Relaxed crystal structures

LiCuMgSiO4 (Pc), relaxed in r2SCAN:
{"group": "Pn", "cell": {"a": 6.193, "b": 5.427, "c": 5.056, "beta": 89.85}, "sites": [["Cu", "2a", 0.25, 0.3447, 0.99], ["Li", "2a", 0.7463, 0.3292, 0.976], ["Mg", "2a", 0.4952, 0.8353, 0.9777], ["Si", "2a", -0.0048, 0.8309, -0.0186], ["O", "2a", 0.2139, 0.6993, 0.8638], ["O", "2a", 0.7765, 0.6797, 0.8946], ["O", "2a", -0.0155, 0.1124, 0.864], ["O", "2a", 0.506, 0.1595, 0.8042]]}

Li3CuCl4 (Pmn21), relaxed in r2SCAN:
{"group": "Pmn2_1", "cell": {"a": 7.707, "b": 6.673, "c": 6.255}, "sites": [["Li", "4b", 0.2488, 0.168, 0], ["Li", "2a", 0, 0.3371, 0.4992], ["Cu", "2a", 0, 0.6686, 0.002], ["Cl", "2a", 0, 0.3387, 0.8778], ["Cl", "2a", 0, 0.6693, 0.3736], ["Cl", "4b", 0.2481, 0.8321, 0.8786]]}

Rb2CuCl3 (Pnma), relaxed in r2SCAN:
{"group": "Pnma", "cell": {"a": 12.571, "b": 4.196, "c": 12.991}, "sites": [["Cu", "4c", 0.2566, 0.25, 0.1904], ["Rb", "4c", 0.1723, 0.25, 0.4726], ["Rb", "4c", 0.5129, 0.25, 0.6732], ["Cl", "4c", 0.1408, 0.25, 0.0511], ["Cl", "4c", 0.4342, 0.25, 0.1394], ["Cl", "4c", 0.2722, 0.25, 0.7762]]}

Cs3Cu2Cl5 (Pnma), relaxed in r2SCAN:
{"group": "Pnma", "cell": {"a": 9.316, "b": 10.581, "c": 13.013}, "sites": [["Cs", "8d", 0.0383, 0.5126, 0.6812], ["Cs", "4c", 0.6022, 0.25, 0.5455], ["Cu", "4c", 0.2009, 0.25, 0.5552], ["Cu", "4c", 0.263, 0.25, 0.3699], ["Cl", "8d", 0.3089, 0.4347, 0.4473], ["Cl", "4c", 0.9708, 0.25, 0.5098], ["Cl", "4c", 0.3004, 0.25, 0.7098], ["Cl", "4c", 0.1812, 0.25, 0.2097]]}

Cs4CuCl5 (Pm), relaxed in r2SCAN:
{"group": "Pm", "cell": {"a": 9.049, "b": 8.566, "c": 9.073, "beta": 90.04}, "sites": [["Cs", "2c", 0, 0.2394, 0], ["Cs", "2c", 0.173, 0.2538, 0.5584], ["Cs", "2c", 0.5736, 0.2581, 0.8233], ["Cs", "2c", 0.7354, 0.2486, 0.3985], ["Cu", "1a", 0.4281, 0, 0.1681], ["Cu", "1b", 0.3471, 0.5, 0.1341], ["Cl", "1a", 0.026, 0, 0.3046], ["Cl", "1a", 0.304, 0, 0.9566], ["Cl", "1a", 0.436, 0, 0.4126], ["Cl", "1a", 0.6809, 0, 0.0941], ["Cl", "1a", 0.8672, 0, 0.7025], ["Cl", "1b", 0.136, 0.5, 0.2608], ["Cl", "1b", 0.2673, 0.5, 0.8845], ["Cl", "1b", 0.4751, 0.5, 0.5364], ["Cl", "1b", 0.5924, 0.5, 0.128], ["Cl", "1b", 0.8776, 0.5, 0.6985]]}

Na4CuCl5 (C2/m), relaxed in r2SCAN:
{"group": "C2/m", "cell": {"a": 13.238, "b": 3.969, "c": 9.788, "beta": 119.51}, "sites": [["Na", "4i", 0.1029, 0, 0.4027], ["Na", "4i", 0.2971, 0, 0.2079], ["Cu", "2a", 0, 0, 0], ["Cl", "2d", 0, 0.5, 0.5], ["Cl", "4i", 0.1065, 0, 0.8943], ["Cl", "4i", 0.3003, 0, 0.6993]]}

K4CuCl5 (C2/m), relaxed in r2SCAN:
{"group": "C2/m", "cell": {"a": 14.444, "b": 4.489, "c": 10.728, "beta": 117.52}, "sites": [["K", "4i", 0.1034, 0, 0.3978], ["K", "4i", 0.3017, 0, 0.2051], ["Cu", "2a", 0, 0, 0], ["Cl", "2d", 0, 0.5, 0.5], ["Cl", "4i", 0.0995, 0, 0.9051], ["Cl", "4i", 0.2939, 0, 0.6972]]}

Na4CuCl5 (P21/m), relaxed in r2SCANh:
{"group": "P2_1/m", "cell": {"a": 9.778, "b": 3.991, "c": 11.907, "beta": 105.9}, "sites": [["Cu", "2e", 0.05, 0.25, 0.1446], ["Na", "2e", 0.3575, 0.25, 0.0515], ["Na", "2e", 0.7559, 0.25, 0.2525], ["Na", "2e", 0.144, 0.25, 0.45], ["Na", "2e", 0.543, 0.25, 0.6465], ["Cl", "2e", 0.8356, 0.25, 0.0409], ["Cl", "2e", 0.262, 0.25, 0.2551], ["Cl", "2e", 0.6502, 0.25, 0.4511], ["Cl", "2e", 0.0506, 0.25, 0.6497], ["Cl", "2e", 0.4485, 0.25, 0.8487]]}

Na4CuCl5 (C2/m), relaxed in r2SCANh:
{"group": "C2/m", "cell": {"a": 6.863, "b": 4.014, "c": 16.519, "beta": 98.53}, "sites": [["Cu", "2a", 0, 0, 0], ["Cl", "4i", 0.2039, 0, 0.1097], ["Na", "4i", 0.899, 0, 0.204], ["Cl", "4i", 0.5977, 0, 0.3029], ["Na", "4i", 0.2989, 0, 0.4015], ["Cl", "2c", 0, 0, 0.5]]}

Na4CuCl5 (C2/m), relaxed in r2SCAN:
{"group": "C2/m", "cell": {"a": 34.357, "b": 4.002, "c": 13.856, "beta": 109.58}, "sites": [["Cu", "4i", 0.1023, 0, -0.0011], ["Cu", "4i", 0.7001, 0, 0.0002], ["Na", "2a", 0, 0, 0], ["Na", "2c", 0, 0, 0.5], ["Na", "4i", 0.1993, 0, 0.4977], ["Na", "4i", 0.4001, 0, 0.5019], ["Na", "4i", 0.0986, 0, 0.2464], ["Na", "4i", 0.3007, 0, 0.2537], ["Na", "4i", 0.5014, 0, 0.2525], ["Na", "4i", 0.7012, 0, 0.255], ["Na", "4i", 0.9004, 0, 0.2551], ["Cl", "4i", 0.5487, 0, 0.1267], ["Cl", "4i", 0.1538, 0, 0.1354], ["Cl", "4i", 0.7527, 0, 0.1349], ["Cl", "4i", 0.3525, 0, 0.1346], ["Cl", "4i", 0.9514, 0, 0.1335], ["Cl", "4i", 0.0497, 0, 0.3761], ["Cl", "4i", 0.2507, 0, 0.3777], ["Cl", "4i", 0.4501, 0, 0.3761], ["Cl", "4i", 0.6496, 0, 0.3748], ["Cl", "4i", 0.8503, 0, 0.3774]]}

Na4CuCl5 (P3m1), relaxed in r2SCAN:
{"group": "P3m1", "cell": {"a": 3.927, "c": 16.162}, "sites": [["Cl", "1a", 0, 0, 0], ["Cu", "1b", "1/3", "2/3", 0.0593], ["Cl", "1b", "1/3", "2/3", 0.1949], ["Na", "1c", "2/3", "1/3", 0.2856], ["Cl", "1a", 0, 0, 0.3924], ["Na", "1b", "1/3", "2/3", 0.4882], ["Cl", "1c", "2/3", "1/3", 0.5946], ["Na", "1a", 0, 0, 0.6904], ["Cl", "1b", "1/3", "2/3", 0.7968], ["Na", "1c", "2/3", "1/3", 0.8923]]}

Na4CuCl5 (C2/m), relaxed in r2SCAN:
{"group": "C2/m", "cell": {"a": 6.925, "b": 3.981, "c": 16.185, "beta": 90.72}, "sites": [["Na", "4i", 0.1698, 0, 0.5995], ["Na", "4i", 0.4887, 0, 0.201], ["Cu", "2a", 0, 0, 0], ["Cl", "2d", 0, 0.5, 0.5], ["Cl", "4i", 0.1603, 0, 0.3009], ["Cl", "4i", 0.1783, 0, 0.8943]]}

K4CuCl5 (C2/m), relaxed in r2SCANh:
{"group": "C2/m", "cell": {"a": 38.533, "b": 4.507, "c": 15.299, "beta": 111.46}, "sites": [["Cu", "4i", 0.1007, 0, -0.001], ["Cu", "4i", 0.6992, 0, 0.0002], ["K", "2a", 0, 0, 0], ["K", "2c", 0, 0, 0.5], ["K", "4i", 0.2006, 0, 0.5015], ["K", "4i", 0.3992, 0, 0.4988], ["K", "4i", 0.0975, 0, 0.2473], ["K", "4i", 0.2965, 0, 0.2438], ["K", "4i", 0.4986, 0, 0.2503], ["K", "4i", 0.6967, 0, 0.2461], ["K", "4i", 0.897, 0, 0.2467], ["Cl", "4i", 0.5467, 0, 0.1304], ["Cl", "4i", 0.148, 0, 0.1239], ["Cl", "4i", 0.7468, 0, 0.1246], ["Cl", "4i", 0.3482, 0, 0.125], ["Cl", "4i", 0.9476, 0, 0.1246], ["Cl", "4i", 0.0489, 0, 0.3767], ["Cl", "4i", 0.2481, 0, 0.3716], ["Cl", "4i", 0.4483, 0, 0.3723], ["Cl", "4i", 0.6496, 0, 0.376], ["Cl", "4i", 0.8478, 0, 0.3706]]}

K4CuCl5 (C2/m), relaxed in r2SCAN:
{"group": "C2/m", "cell": {"a": 38.584, "b": 4.507, "c": 15.292, "beta": 111.44}, "sites": [["Cu", "4i", 0.1005, 0, -0.0012], ["Cu", "4i", 0.6991, 0, 0.0001], ["K", "2a", 0, 0, 0], ["K", "2c", 0, 0, 0.5], ["K", "4i", 0.2007, 0, 0.5016], ["K", "4i", 0.3991, 0, 0.4987], ["K", "4i", 0.0975, 0, 0.2469], ["K", "4i", 0.2965, 0, 0.2432], ["K", "4i", 0.4987, 0, 0.2506], ["K", "4i", 0.6966, 0, 0.2456], ["K", "4i", 0.897, 0, 0.2463], ["Cl", "4i", 0.5466, 0, 0.1303], ["Cl", "4i", 0.1477, 0, 0.1231], ["Cl", "4i", 0.7467, 0, 0.124], ["Cl", "4i", 0.3481, 0, 0.1245], ["Cl", "4i", 0.9476, 0, 0.1244], ["Cl", "4i", 0.0489, 0, 0.3766], ["Cl", "4i", 0.2481, 0, 0.3712], ["Cl", "4i", 0.4482, 0, 0.3723], ["Cl", "4i", 0.6497, 0, 0.3759], ["Cl", "4i", 0.8478, 0, 0.3705]]}

K4CuCl5 (C2/m), relaxed in r2SCANh:
{"group": "C2/m", "cell": {"a": 7.733, "b": 4.495, "c": 17.473, "beta": 90.37}, "sites": [["Cu", "2a", 0, 0, 0], ["Cl", "4i", 0.8277, 0, 0.0932], ["K", "4i", 0.4957, 0, 0.1905], ["Cl", "4i", 0.1645, 0, 0.2937], ["K", "4i", 0.8323, 0, 0.3969], ["Cl", "2d", 0, 0.5, 0.5]]}

K4CuCl5 (C2/m), relaxed in r2SCAN:
{"group": "C2/m", "cell": {"a": 7.737, "b": 4.497, "c": 17.455, "beta": 90.39}, "sites": [["Cu", "2a", 0, 0, 0], ["Cl", "4i", 0.8274, 0, 0.0928], ["K", "4i", 0.4958, 0, 0.1901], ["Cl", "4i", 0.1646, 0, 0.2935], ["K", "4i", 0.8323, 0, 0.3968], ["Cl", "2d", 0, 0.5, 0.5]]}

K4CuCl5 (Cmcm), relaxed in r2SCAN:
{"group": "Cmcm", "cell": {"a": 4.235, "b": 14.201, "c": 19.066}, "sites": [["K", "4a", 0, 0, 0], ["K", "8f", 0, 0.2795, 0.0949], ["K", "4c", 0, 0.5372, 0.25], ["Cu", "4c", 0, 0.8128, 0.25], ["Cl", "8f", 0, 0.6358, 0.0556], ["Cl", "8f", 0, 0.9168, 0.1557], ["Cl", "4c", 0, 0.2253, 0.25]]}

K4CuCl5 (P21/m), relaxed in r2SCAN:
{"group": "P2_1/m", "cell": {"a": 4.386, "b": 18.865, "c": 7.434, "beta": 105.63}, "sites": [["K", "2a", 0, 0, 0], ["K", "4f", 0.2645, 0.0967, 0.5463], ["K", "2e", 0.5016, 0.25, 0.0746], ["Cu", "2e", 0.9278, 0.25, 0.6501], ["Cl", "4f", 0.6301, 0.0527, 0.2704], ["Cl", "4f", 0.8892, 0.155, 0.8276], ["Cl", "2e", 0.1183, 0.25, 0.4043]]}

K4CuCl5 (P2/c), relaxed in r2SCAN:
{"group": "P2/c", "cell": {"a": 17.511, "b": 4.486, "c": 7.757, "beta": 90.17}, "sites": [["Cu", "2a", 0, 0, 0], ["Cl", "4g", 0.0948, 0.2512, 0.0827], ["K", "4g", 0.1914, 0.2502, 0.7494], ["Cl", "4g", 0.2944, 0.2505, 0.4159], ["K", "4g", 0.3972, 0.2497, 0.083], ["Cl", "2f", 0.5, 0.7498, 0.25]]}
